Relaxed structures from a DFT study of an O vacancy in amorphous In-Ga-Zn oxide (In:Ga:Zn = 2:1:1)

They can include metastable forms and reference structures, such as a clean host or a free molecule. Learned potentials proposed many of the starting structures, and made any amorphous part.

A periodic cell (Ga18In36O98Zn18, charge +2), relaxed in HSE06:
170
Lattice="13.0015 0 0 0 13.0015 0 0 0 13.0015" pbc="T T T"
O 3.277 1.702 0.01
O 12.133 6.308 0.042
Zn 7.198 2.923 0.154
In 2.767 3.631 0.248
O 0.741 4.124 0.303
Ga 2.271 12.358 0.357
O 7.639 6.304 0.549
In 1.165 6.37 0.541
O 3.826 10.908 0.545
O 11.264 11.406 0.542
In 9.562 12.62 0.459
O 6.601 1.059 0.597
In 3.72 8.816 0.635
Ga 7.812 8.152 0.73
O 9.604 8.649 0.707
O 5.672 4.029 0.897
O 3.211 5.543 0.921
Ga 9.054 5.233 0.987
O 5.256 7.547 1.015
Zn 4.736 1.377 1.159
O 1.838 8.272 1.17
O 11.399 3.491 1.407
O 1.06 11.238 1.384
Ga 9.971 2.39 1.523
O 8.469 3.563 1.668
O 12.114 8.646 1.745
In 12.512 12.703 1.766
O 3.203 0.051 1.886
Ga 0.754 9.502 1.942
O 10.564 0.717 2.111
In 10.471 9.934 2.124
O 8.944 11.428 2.068
O 2.427 3.275 2.383
In 0.224 3.542 2.405
O 10.027 5.89 2.399
O 7.257 8.827 2.39
Zn 6.881 0.771 2.638
In 4.194 11.369 2.617
O 1.071 5.696 2.674
Ga 2.941 5.096 2.774
Zn 7.299 10.697 2.758
O 0.341 1.273 2.929
Zn 2.333 1.391 2.905
O 5.384 2.053 2.924
In 6.181 4.04 2.94
Zn 11.294 7.251 2.897
O 4.132 9.262 2.986
In 5.56 7.702 3.1
O 6.052 12.057 3.09
O 4.701 5.673 3.41
O 11.569 11.392 3.422
O 7.479 5.44 3.74
O 8.331 1.117 3.847
O 10.085 8.657 3.842
O 0.913 9.583 3.799
In 9.693 12.471 3.831
Ga 9.281 5.194 3.918
O 10.086 3.625 4.42
O 0.02 3.384 4.586
O 3.394 11.41 4.558
O 2.545 4.773 4.671
In 1.04 6.423 4.685
O 11.967 6.505 4.676
Zn 8.354 9.124 4.685
Ga 12.748 10.693 4.723
O 8.198 11.116 4.679
O 2.845 1.348 4.827
Zn 4.92 1.788 4.817
In 2.821 9.438 4.799
In 12.65 1.188 4.979
O 2.815 7.406 4.985
O 6.6 7.989 5.002
Ga 9.344 2.071 5.076
O 5.859 3.579 5.091
O 10.681 0.779 5.191
O 0.638 12.302 5.208
Zn 11.612 4.52 5.383
In 4.433 5.093 5.527
Zn 7.432 6.303 5.523
Ga 2.463 12.633 5.476
O 9.443 6.13 5.574
Zn 6.674 11.91 5.564
In 1.891 3.112 5.71
In 10.737 7.964 5.827
O 5.566 0.389 5.974
O 11.867 9.773 6.046
O 8.883 8.755 6.574
O 8.605 2.318 6.704
O 3.72 3.368 6.67
Zn 6.965 3.381 6.685
O 4.08 9.253 6.657
O 1.596 9.598 6.702
O 0.644 1.872 6.802
O 1.08 6.277 6.783
In 6.01 8.681 6.889
O 4.726 6.395 7.064
O 7.365 5.292 7.205
In 2.803 7.458 7.155
O 6.756 10.631 7.188
O 11.41 4.506 7.32
O 2.866 12.509 7.322
In 9.401 5.533 7.75
In 5.007 0.737 7.907
O 10.803 7.097 7.908
In 12.923 10.158 7.883
In 9.007 10.324 7.861
In 3.011 10.468 8.04
O 9.483 12.292 8.129
O 12.671 12.317 8.093
O 6.426 2.326 8.236
In 1.301 0.588 8.29
In 12.777 5.995 8.294
In 8.306 1.037 8.363
Ga 3.646 3.551 8.463
O 3.381 1.695 8.846
O 2.224 4.652 8.819
In 6.075 6.011 8.84
O 10.969 10.023 8.782
O 6.089 8.081 8.862
O 6.534 12.76 8.912
In 11.309 3.252 9.014
Ga 11.103 12.624 8.982
O 10.498 1.414 9.091
Ga 6.329 10.948 9.072
O 2.961 7.646 9.217
O 12.921 7.913 9.176
O 5.096 4.25 9.361
O 9.502 4.182 9.384
Ga 11.114 8.287 9.38
O 1.428 10.363 9.394
O 4.547 10.567 9.43
O 7.866 10.032 9.64
O 7.986 6.29 9.776
O 12.576 4.628 9.919
Ga 6.362 2.914 10.062
Zn 4.624 8.376 10.14
O 1.069 1.543 10.179
Zn 1.175 3.596 10.164
O 7.994 1.689 10.348
In 3.086 5.781 10.43
Zn 8.074 8.115 10.427
In 1.414 8.627 10.594
Ga 8.638 4.935 10.838
O 10.09 7.921 10.802
O 11.7 12.603 10.799
O 5.344 1.651 10.927
In 3.283 1.442 10.988
O 4.975 6.463 11.011
Zn 9.79 1.776 11.08
O 2.842 3.71 11.17
Ga 12.784 0.995 11.442
O 11.662 2.491 11.366
O 7.126 4.011 11.418
O 5.906 11.449 11.423
O 3.508 9.226 11.537
Ga 4.137 11 11.483
In 6.814 0.31 11.552
O 1.708 6.783 11.562
O 2.906 12.392 11.553
O 12.71 9.294 11.738
Zn 7.651 10.476 11.662
Zn 12.127 11.047 11.824
O 8.527 12.118 11.815
O 7.221 8.717 12.096
O 9.765 4.885 12.297
In 11.833 4.332 12.447
In 11.238 8.058 12.567
O 9.316 1.649 12.939
In 5.605 5.836 12.9
O 0.568 0.374 12.971

A periodic cell (Ga18In36O98Zn18, charge +2), relaxed in r2SCAN:
170
Lattice="13.0015 0 0 0 13.0015 0 0 0 13.0015" pbc="T T T"
O 0.465 0.393 0.073
In 2.785 3.597 0.114
O 12.185 6.271 0.066
Zn 7.398 2.781 0.399
O 7.756 6.274 0.417
Ga 2.117 12.586 0.484
In 1.16 6.539 0.621
Ga 7.777 8.107 0.639
O 9.567 8.644 0.637
O 11.149 11.446 0.595
In 9.416 12.703 0.577
O 6.68 0.901 0.667
Ga 9.202 5.257 0.867
In 3.921 8.721 0.852
O 5.801 3.877 1.02
O 2.991 5.514 0.984
O 5.33 7.255 1.046
O 4.991 10.662 0.958
Zn 4.764 1.353 1.082
O 11.716 3.445 1.236
O 1.921 8.402 1.207
Ga 10.18 2.474 1.486
O 1.078 11.282 1.52
O 8.705 3.639 1.727
O 12.091 8.652 1.713
In 12.419 12.684 1.864
O 3.295 12.964 1.88
Ga 0.729 9.524 1.991
In 10.348 9.936 2.073
Zn 6.862 10.668 2.096
O 8.715 11.422 2.106
O 10.507 0.771 2.212
O 2.219 3.218 2.203
O 7.243 8.791 2.327
O 10.053 5.901 2.374
Zn 6.793 0.652 2.719
In 0.128 3.49 2.747
O 0.862 5.64 2.667
Ga 2.748 4.988 2.792
Zn 2.376 1.403 2.936
O 5.34 1.963 2.943
Zn 11.291 7.278 2.917
In 4.154 11.363 2.931
O 0.318 1.269 3.006
In 5.98 3.991 3.065
In 5.632 7.493 3.129
O 4.121 9.102 3.09
O 11.449 11.329 3.398
O 6.109 11.9 3.421
O 4.478 5.546 3.471
Ga 9.069 5.163 3.745
O 7.264 5.559 3.676
O 9.988 8.662 3.792
O 0.822 9.381 3.851
In 9.605 12.416 3.928
O 8.129 0.966 4.063
O 9.803 3.595 4.39
Zn 8.21 9.226 4.48
O 3.148 0.996 4.582
O 2.235 4.572 4.64
O 11.905 6.572 4.726
Ga 12.627 10.555 4.681
O 3.194 11.255 4.741
O 12.688 3.406 4.838
In 0.93 6.334 4.769
Zn 4.876 1.695 4.9
In 2.772 9.255 4.885
In 12.535 1.077 4.996
O 6.522 8.046 4.975
O 8.479 11.1 5.105
O 0.481 12.129 5.083
Ga 9.159 2.048 5.154
O 5.656 3.562 5.197
O 2.747 7.197 5.163
O 10.545 0.812 5.284
Zn 11.229 4.654 5.372
O 9.397 6.086 5.438
Zn 6.79 12.057 5.435
Zn 7.452 6.446 5.529
Ga 2.24 12.705 5.495
In 4.094 5.015 5.577
In 10.54 7.968 5.792
O 5.752 0.514 6.146
O 11.753 9.717 6.059
O 1.135 1.38 6.242
In 1.292 3.509 6.386
O 8.61 8.668 6.537
Zn 6.884 3.546 6.636
O 4.099 9.111 6.729
O 8.362 2.385 6.798
O 3.363 3.38 6.76
O 1.556 9.286 6.821
O 1.08 5.801 6.932
In 6.136 8.873 6.906
O 7.321 5.377 7.154
O 6.745 10.84 7.2
O 11.215 4.632 7.3
O 4.536 6.138 7.256
In 2.781 7.365 7.332
O 2.703 12.429 7.316
In 8.951 10.458 7.527
In 4.764 0.128 7.884
In 9.305 5.557 7.879
O 10.648 7.224 7.899
In 12.905 10.179 7.856
In 2.992 10.4 8.038
O 9.486 12.336 8.04
O 12.656 12.335 8.015
In 1.192 0.749 8.265
O 0.449 2.832 8.322
In 12.546 6.101 8.303
In 8.44 1.104 8.455
Ga 3.791 3.377 8.5
O 10.92 10.175 8.729
In 6.032 5.998 8.813
O 3.554 1.547 8.922
In 11.415 3.226 8.915
O 6.133 8.134 8.867
O 6.658 0.024 8.992
O 10.556 1.372 9.037
O 5.553 3.829 9
O 4.588 11.282 9.001
Ga 11.094 12.538 8.954
O 12.829 8.033 9.129
Ga 6.453 11.147 9.141
O 2.618 4.491 9.341
Ga 10.996 8.451 9.349
O 9.489 4.049 9.359
O 3.007 7.768 9.371
O 1.419 10.423 9.415
O 7.952 10.088 9.537
O 8.02 6.21 9.732
O 12.372 4.854 9.975
Zn 1.052 3.624 10.085
Zn 7.986 8.113 10.281
Zn 4.818 8.38 10.308
O 1.311 1.165 10.369
O 8.128 1.82 10.4
In 1.34 8.707 10.572
In 3.179 5.919 10.695
Ga 5.669 3.324 10.805
Ga 8.644 4.792 10.803
O 5.22 6.49 10.85
O 10.024 8.002 10.784
O 11.693 12.57 10.791
In 3.332 0.924 10.969
Zn 9.906 1.793 11.073
O 5.307 1.591 11.177
O 6.083 11.45 11.208
O 11.747 2.435 11.27
In 6.981 0.379 11.375
Ga 12.822 0.932 11.433
Zn 7.91 10.457 11.554
O 7.124 4.09 11.665
O 4.251 4.235 11.694
O 1.784 7.013 11.685
O 3.915 9.278 11.753
O 12.654 9.325 11.765
O 8.664 12.145 11.783
Zn 11.97 11.045 11.865
O 1.101 4.012 12.016
O 7.208 8.772 12.016
O 3.12 12.078 11.993
Ga 4.596 10.958 12.118
In 12.011 4.382 12.168
O 9.88 4.832 12.198
In 11.218 8.012 12.539
In 5.759 5.603 12.812
O 3.174 1.598 12.956
O 9.348 1.737 12.973

A periodic cell (Ga18In36O98Zn18, charge +2), relaxed in HSE06:
170
Lattice="13.0015 0 0 0 13.0015 0 0 0 13.0015" pbc="T T T"
O 12.214 6.275 0.047
O 0.469 0.391 0.064
In 2.758 3.611 0.12
Zn 7.388 2.801 0.416
O 7.761 6.279 0.425
Ga 2.111 12.574 0.476
In 1.168 6.557 0.629
Ga 7.813 8.108 0.649
O 11.165 11.438 0.588
In 9.446 12.684 0.566
O 6.666 0.934 0.656
O 9.601 8.63 0.653
In 3.927 8.724 0.841
Ga 9.199 5.248 0.873
O 5.828 3.922 1.048
O 2.959 5.506 1.002
O 4.946 10.658 0.951
Zn 4.755 1.367 1.083
O 5.288 7.234 1.076
O 11.729 3.445 1.232
O 1.933 8.413 1.206
Ga 10.202 2.457 1.452
O 1.066 11.282 1.496
O 8.735 3.617 1.698
O 12.105 8.65 1.719
In 12.423 12.684 1.853
O 3.28 12.964 1.871
Ga 0.736 9.528 1.988
In 10.372 9.934 2.076
Zn 6.898 10.666 2.143
O 8.747 11.416 2.092
O 10.526 0.762 2.19
O 2.206 3.226 2.21
O 7.227 8.784 2.306
O 10.045 5.895 2.38
Zn 6.788 0.675 2.715
In 0.129 3.497 2.741
O 0.858 5.642 2.684
Ga 2.738 4.993 2.806
Zn 2.359 1.4 2.928
O 5.334 1.983 2.942
Zn 11.281 7.278 2.926
In 4.152 11.36 2.91
O 0.304 1.27 2.996
In 5.953 4.011 3.084
In 5.622 7.525 3.14
O 4.123 9.109 3.101
O 11.456 11.337 3.39
O 6.094 11.916 3.389
O 4.466 5.559 3.496
O 7.268 5.534 3.7
Ga 9.074 5.174 3.764
O 10.008 8.674 3.793
O 0.832 9.422 3.84
In 9.612 12.425 3.905
O 8.156 0.981 4.023
O 9.788 3.608 4.422
Zn 8.255 9.243 4.542
O 3.107 1.023 4.592
O 2.24 4.578 4.654
O 11.913 6.575 4.739
Ga 12.63 10.571 4.677
O 3.185 11.265 4.711
O 12.697 3.415 4.823
In 0.926 6.311 4.783
Zn 4.856 1.684 4.889
In 2.755 9.273 4.881
In 12.54 1.085 4.977
O 6.536 8.056 4.991
Ga 9.167 2.039 5.144
O 8.464 11.133 5.059
O 0.478 12.146 5.085
O 5.638 3.557 5.207
O 2.701 7.228 5.175
O 10.558 0.814 5.255
Zn 11.232 4.648 5.381
O 9.404 6.108 5.434
Zn 6.787 12.052 5.435
Zn 7.462 6.45 5.535
Ga 2.238 12.702 5.488
In 4.088 4.998 5.591
In 10.569 7.97 5.798
O 5.705 0.477 6.129
O 11.78 9.711 6.05
O 1.1 1.393 6.255
In 1.286 3.503 6.391
O 8.676 8.696 6.532
Zn 6.907 3.547 6.61
O 4.074 9.128 6.721
O 8.338 2.331 6.78
O 3.342 3.395 6.785
O 1.551 9.313 6.822
O 1.072 5.778 6.935
In 6.094 8.882 6.9
O 7.341 5.367 7.16
O 4.539 6.148 7.233
O 6.774 10.81 7.197
O 11.203 4.617 7.308
In 2.789 7.378 7.319
O 2.688 12.443 7.312
In 8.96 10.427 7.601
In 4.753 0.131 7.883
In 9.31 5.553 7.895
O 10.657 7.195 7.902
In 12.896 10.176 7.854
In 2.966 10.419 8.029
O 12.662 12.321 8.038
O 9.491 12.309 8.085
In 1.177 0.752 8.258
O 0.443 2.832 8.331
In 12.546 6.073 8.294
In 8.44 1.079 8.45
Ga 3.787 3.373 8.516
O 10.926 10.121 8.723
In 6.034 5.999 8.802
O 6.112 8.117 8.831
O 3.571 1.544 8.93
In 11.413 3.228 8.923
O 6.65 0.02 8.957
O 10.558 1.382 9.006
O 5.529 3.859 9.031
O 4.59 11.272 8.951
Ga 11.105 12.567 8.958
O 12.834 7.985 9.127
Ga 6.446 11.155 9.123
O 9.496 4.056 9.371
O 2.633 4.475 9.387
O 2.995 7.737 9.358
Ga 11.015 8.409 9.352
O 1.412 10.38 9.409
O 7.922 10.073 9.547
O 8.015 6.204 9.734
O 12.366 4.853 9.971
Zn 1.042 3.639 10.085
Zn 8.012 8.09 10.324
Zn 4.805 8.366 10.287
O 1.319 1.131 10.356
O 8.14 1.78 10.384
In 1.323 8.668 10.552
In 3.196 5.922 10.702
Ga 5.649 3.352 10.829
Ga 8.644 4.793 10.811
O 5.228 6.485 10.846
O 10.045 7.977 10.79
O 11.69 12.58 10.792
In 3.331 0.943 10.976
Zn 9.914 1.773 11.064
O 5.306 1.608 11.163
O 6.055 11.479 11.192
O 11.755 2.437 11.254
In 6.971 0.395 11.388
Ga 12.833 0.938 11.425
Zn 7.863 10.469 11.545
O 7.129 4.085 11.669
O 4.256 4.263 11.741
O 1.815 7.016 11.695
O 3.94 9.277 11.748
O 12.644 9.309 11.738
O 8.621 12.144 11.815
Zn 11.983 11.041 11.857
O 1.082 3.987 12.021
O 7.234 8.766 12.035
O 3.124 12.1 11.988
Ga 4.582 10.962 12.114
In 12.01 4.383 12.167
O 9.885 4.845 12.202
In 11.231 8.005 12.54
In 5.767 5.621 12.828
O 3.182 1.631 12.948
O 9.384 1.7 12.958

A periodic cell (Ga18In36O98Zn18, charge +2), relaxed in r2SCAN:
170
Lattice="13.0015 0 0 0 13.0015 0 0 0 13.0015" pbc="T T T"
O 0.487 0.491 0.056
In 2.83 3.689 0.09
O 12.2 6.336 0.051
Zn 7.404 2.877 0.37
O 7.786 6.357 0.423
Ga 2.131 12.647 0.435
O 11.226 11.5 0.545
In 9.512 12.759 0.481
O 6.661 1.022 0.608
In 1.178 6.566 0.585
O 9.575 8.727 0.641
Ga 7.779 8.193 0.67
In 3.885 8.735 0.74
O 4.572 10.715 0.799
Ga 9.225 5.327 0.864
O 5.827 3.985 0.994
O 3.036 5.598 0.973
O 5.364 7.351 1.003
Zn 4.755 1.425 1.069
O 11.737 3.515 1.202
O 1.912 8.431 1.185
Ga 10.203 2.538 1.441
O 1.101 11.342 1.475
O 8.729 3.696 1.694
O 12.116 8.711 1.684
O 3.283 0.071 1.832
In 12.462 12.753 1.838
Ga 0.755 9.587 1.961
O 8.853 11.527 2.04
In 10.407 10.004 2.064
O 10.558 0.844 2.164
O 2.249 3.294 2.17
O 10.091 5.957 2.371
O 7.254 8.855 2.355
O 0.883 5.694 2.639
Zn 6.814 0.759 2.65
In 0.155 3.551 2.704
Zn 7.209 10.729 2.697
Ga 2.784 5.055 2.769
In 4.151 11.387 2.781
Zn 2.399 1.483 2.911
O 5.359 2.061 2.911
Zn 11.328 7.335 2.909
O 0.344 1.337 2.984
In 6.021 4.07 3.038
In 5.623 7.587 3.112
O 4.143 9.144 3.066
O 6.035 12.064 3.335
O 11.488 11.402 3.385
O 4.52 5.623 3.45
O 7.308 5.615 3.663
Ga 9.114 5.248 3.76
O 10.071 8.719 3.794
O 0.833 9.443 3.82
In 9.642 12.515 3.855
O 8.153 1.05 4.008
O 9.82 3.669 4.407
O 3.164 1.109 4.568
O 2.277 4.638 4.606
Zn 8.308 9.154 4.568
O 3.206 11.34 4.624
In 0.966 6.394 4.731
O 11.939 6.62 4.719
Ga 12.663 10.624 4.67
O 8.262 11.117 4.687
O 12.719 3.466 4.797
In 2.802 9.338 4.826
Zn 4.912 1.758 4.86
In 12.552 1.14 4.966
O 6.571 8.072 4.99
Ga 9.164 2.113 5.136
O 2.77 7.276 5.113
O 0.511 12.201 5.06
O 5.706 3.622 5.183
O 10.554 0.866 5.254
Zn 11.277 4.7 5.357
O 9.412 6.183 5.447
Zn 6.784 12.128 5.434
Ga 2.28 12.771 5.433
In 4.138 5.065 5.546
Zn 7.431 6.431 5.52
In 10.631 8.025 5.813
O 5.769 0.578 6.132
O 11.792 9.803 6.064
O 1.153 1.444 6.205
In 1.325 3.566 6.34
O 8.728 8.788 6.547
O 3.394 3.44 6.722
Zn 6.884 3.57 6.673
O 4.122 9.203 6.661
O 8.363 2.399 6.786
O 1.573 9.352 6.776
O 1.122 5.851 6.888
In 6.152 8.971 6.864
O 7.361 5.404 7.157
O 4.573 6.206 7.208
O 6.862 10.901 7.199
O 11.245 4.697 7.278
In 2.809 7.43 7.266
O 2.732 12.49 7.259
In 9.026 10.419 7.769
In 4.775 0.187 7.867
In 9.348 5.63 7.857
O 10.715 7.274 7.915
In 12.935 10.235 7.858
In 2.998 10.469 7.974
O 9.538 12.356 8.049
O 12.695 12.4 8.013
In 1.225 0.832 8.222
O 0.459 2.908 8.263
In 12.619 6.136 8.287
In 8.452 1.12 8.441
Ga 3.812 3.434 8.46
In 6.064 6.076 8.775
O 6.146 8.206 8.798
O 10.981 10.177 8.799
O 3.532 1.601 8.862
In 11.442 3.295 8.886
O 5.578 3.889 8.946
O 4.609 11.314 8.938
Ga 11.144 12.65 8.947
O 6.665 0.065 8.974
O 10.562 1.45 9.003
O 12.918 8.057 9.127
Ga 6.459 11.199 9.141
O 2.631 4.51 9.328
O 3.018 7.775 9.302
O 9.522 4.125 9.353
Ga 11.104 8.447 9.403
O 1.457 10.479 9.383
O 7.932 10.125 9.614
O 8.05 6.299 9.713
O 12.413 4.902 9.957
Zn 1.074 3.633 10.082
Zn 4.813 8.436 10.2
O 1.29 1.339 10.335
O 8.118 1.869 10.37
Zn 8.05 8.156 10.363
In 3.208 5.965 10.643
In 1.44 8.776 10.57
Ga 5.705 3.403 10.761
Ga 8.677 4.887 10.786
O 5.25 6.564 10.796
O 10.075 8.012 10.804
O 11.726 12.646 10.779
In 3.316 1.055 10.927
Zn 9.888 1.934 11.036
O 5.308 1.669 11.076
O 11.743 2.516 11.245
O 6.008 11.515 11.198
In 6.954 0.447 11.382
Ga 12.829 1.024 11.425
O 7.151 4.173 11.629
O 3.801 9.316 11.576
Zn 7.795 10.528 11.642
O 4.293 4.316 11.66
O 1.851 7.066 11.674
O 12.692 9.366 11.714
Zn 12.045 11.097 11.812
O 3 12.189 11.848
O 8.61 12.189 11.767
O 1.126 4.102 12.018
O 7.192 8.808 12.036
Ga 4.43 11.017 11.97
In 12.03 4.457 12.142
O 9.897 4.901 12.19
In 11.25 8.095 12.566
In 5.794 5.697 12.774
O 3.208 1.698 12.905
O 9.373 1.795 12.935

A periodic cell (Ga18In36O98Zn18, charge +2), relaxed in HSE06:
170
Lattice="13.0015 0 0 0 13.0015 0 0 0 13.0015" pbc="T T T"
O 0.493 0.481 0.044
O 12.227 6.34 0.032
In 2.802 3.703 0.099
Zn 7.384 2.902 0.388
O 7.788 6.361 0.442
Ga 2.129 12.63 0.43
O 11.242 11.491 0.539
In 9.537 12.734 0.466
O 6.657 1.051 0.599
In 1.184 6.581 0.595
Ga 7.819 8.194 0.692
In 3.88 8.74 0.718
O 9.613 8.706 0.663
O 4.53 10.716 0.794
Ga 9.219 5.316 0.87
O 5.844 4.031 1.023
O 3.005 5.591 0.992
O 5.321 7.345 1.024
Zn 4.75 1.436 1.068
O 11.749 3.512 1.198
O 1.921 8.436 1.189
Ga 10.225 2.518 1.406
O 1.092 11.34 1.457
O 8.755 3.668 1.66
O 12.13 8.707 1.691
O 3.276 0.071 1.821
In 12.465 12.753 1.826
Ga 0.762 9.59 1.96
O 8.885 11.514 2.025
O 10.574 0.832 2.148
In 10.433 10 2.068
O 2.235 3.301 2.179
O 10.082 5.941 2.379
O 7.245 8.856 2.351
Zn 6.809 0.771 2.65
In 0.154 3.556 2.7
O 0.877 5.694 2.656
Zn 7.237 10.739 2.698
Ga 2.773 5.061 2.784
In 4.149 11.39 2.776
Zn 2.383 1.476 2.902
O 5.359 2.078 2.909
Zn 11.313 7.33 2.917
O 0.33 1.337 2.975
In 5.992 4.091 3.058
In 5.605 7.624 3.116
O 4.138 9.162 3.082
O 6.027 12.065 3.298
O 11.495 11.407 3.378
O 4.508 5.642 3.474
O 7.316 5.581 3.692
Ga 9.12 5.248 3.781
O 10.085 8.725 3.795
O 0.842 9.482 3.812
In 9.65 12.518 3.828
O 8.175 1.047 3.984
O 9.811 3.672 4.435
O 3.128 1.126 4.575
O 2.281 4.646 4.62
Zn 8.332 9.17 4.597
O 8.252 11.13 4.643
O 3.199 11.347 4.61
In 0.959 6.372 4.745
O 11.944 6.623 4.732
Ga 12.666 10.639 4.667
Zn 4.892 1.747 4.847
O 12.729 3.472 4.786
In 2.785 9.353 4.825
In 12.559 1.146 4.949
O 6.575 8.083 5.001
Ga 9.176 2.095 5.127
O 2.722 7.305 5.128
O 0.508 12.215 5.065
O 10.568 0.857 5.226
O 5.682 3.619 5.19
Zn 11.28 4.692 5.367
Zn 6.775 12.115 5.426
Ga 2.277 12.769 5.432
O 9.418 6.196 5.45
Zn 7.441 6.441 5.523
In 4.129 5.053 5.56
In 10.649 8.027 5.815
O 5.727 0.544 6.112
O 11.814 9.797 6.054
O 1.121 1.458 6.219
In 1.318 3.563 6.348
O 8.784 8.809 6.543
Zn 6.916 3.577 6.628
O 3.37 3.458 6.748
O 4.096 9.216 6.659
O 8.347 2.352 6.766
O 1.568 9.379 6.782
O 1.111 5.833 6.893
In 6.11 8.978 6.857
O 7.375 5.397 7.163
O 4.571 6.214 7.19
O 6.879 10.875 7.182
O 11.235 4.684 7.287
In 2.814 7.442 7.259
O 2.717 12.505 7.262
In 9.029 10.402 7.8
In 4.766 0.193 7.862
In 9.351 5.626 7.868
O 10.721 7.25 7.914
In 12.929 10.242 7.851
In 2.978 10.488 7.969
O 12.702 12.392 8.035
O 9.538 12.336 8.089
In 1.212 0.84 8.219
O 0.454 2.91 8.274
In 12.614 6.111 8.28
In 8.454 1.104 8.437
Ga 3.807 3.435 8.478
In 6.067 6.076 8.767
O 6.118 8.189 8.759
O 10.989 10.138 8.784
O 6.659 0.066 8.935
O 3.553 1.601 8.871
In 11.44 3.296 8.894
O 4.615 11.308 8.89
Ga 11.15 12.667 8.949
O 10.567 1.456 8.974
O 5.55 3.925 8.985
O 12.917 8.012 9.13
Ga 6.458 11.211 9.114
O 3.005 7.75 9.293
O 9.526 4.132 9.358
O 2.644 4.496 9.377
Ga 11.115 8.418 9.396
O 1.45 10.439 9.378
O 7.903 10.114 9.61
O 8.049 6.295 9.719
O 12.405 4.902 9.955
Zn 1.062 3.643 10.087
Zn 4.801 8.423 10.179
O 1.304 1.314 10.324
O 8.135 1.834 10.356
Zn 8.086 8.134 10.414
In 1.417 8.736 10.547
In 3.224 5.968 10.653
Ga 5.681 3.433 10.789
Ga 8.675 4.88 10.79
O 5.257 6.56 10.794
O 10.1 8.007 10.81
O 11.728 12.653 10.777
In 3.322 1.073 10.935
Zn 9.905 1.9 11.024
O 5.312 1.688 11.071
O 11.759 2.518 11.225
O 5.987 11.545 11.182
In 6.952 0.465 11.393
Ga 12.843 1.028 11.417
O 7.154 4.169 11.637
O 3.831 9.32 11.571
Zn 7.748 10.539 11.624
O 4.294 4.346 11.71
O 1.884 7.074 11.689
O 12.691 9.355 11.699
Zn 12.059 11.096 11.806
O 3.012 12.211 11.846
O 8.576 12.19 11.791
O 1.106 4.086 12.027
Ga 4.425 11.024 11.965
In 12.026 4.458 12.142
O 7.227 8.803 12.063
O 9.899 4.914 12.193
In 11.268 8.091 12.567
In 5.8 5.719 12.793
O 3.218 1.732 12.899
O 9.425 1.748 12.914
